Relaxed crystal structures

K2CdSnTe4 (I-42m), relaxed in r2SCAN+rVV10:
{"group": "I-42m", "cell": {"a": 8.592, "c": 7.335}, "sites": [["K", "4c", 0, 0.5, 0], ["Cd", "2a", 0, 0, 0], ["Sn", "2b", 0, 0, 0.5], ["Te", "8i", 0.1771, 0.1771, 0.2607]]}

Ba2CdBeTe4 (I-42m), relaxed in r2SCAN+rVV10:
{"group": "I-42m", "cell": {"a": 8.183, "c": 7.507}, "sites": [["Ba", "4c", 0, 0.5, 0], ["Cd", "2a", 0, 0, 0], ["Be", "2b", 0, 0, 0.5], ["Te", "8i", 0.1683, 0.1683, 0.2796]]}

Sr2CdBeTe4 (I-42m), relaxed in r2SCAN+rVV10:
{"group": "I-42m", "cell": {"a": 7.944, "c": 7.368}, "sites": [["Sr", "4c", 0, 0.5, 0], ["Cd", "2a", 0, 0, 0], ["Be", "2b", 0, 0, 0.5], ["Te", "8i", 0.1744, 0.1744, 0.2821]]}

Cs2CdRuTe4 (I-42m), relaxed in r2SCAN+rVV10:
{"group": "I-42m", "cell": {"a": 8.999, "c": 7.404}, "sites": [["Cs", "4c", 0, 0.5, 0], ["Cd", "2a", 0, 0, 0], ["Ru", "2b", 0, 0, 0.5], ["Te", "8i", 0.1544, 0.1544, 0.2815]]}
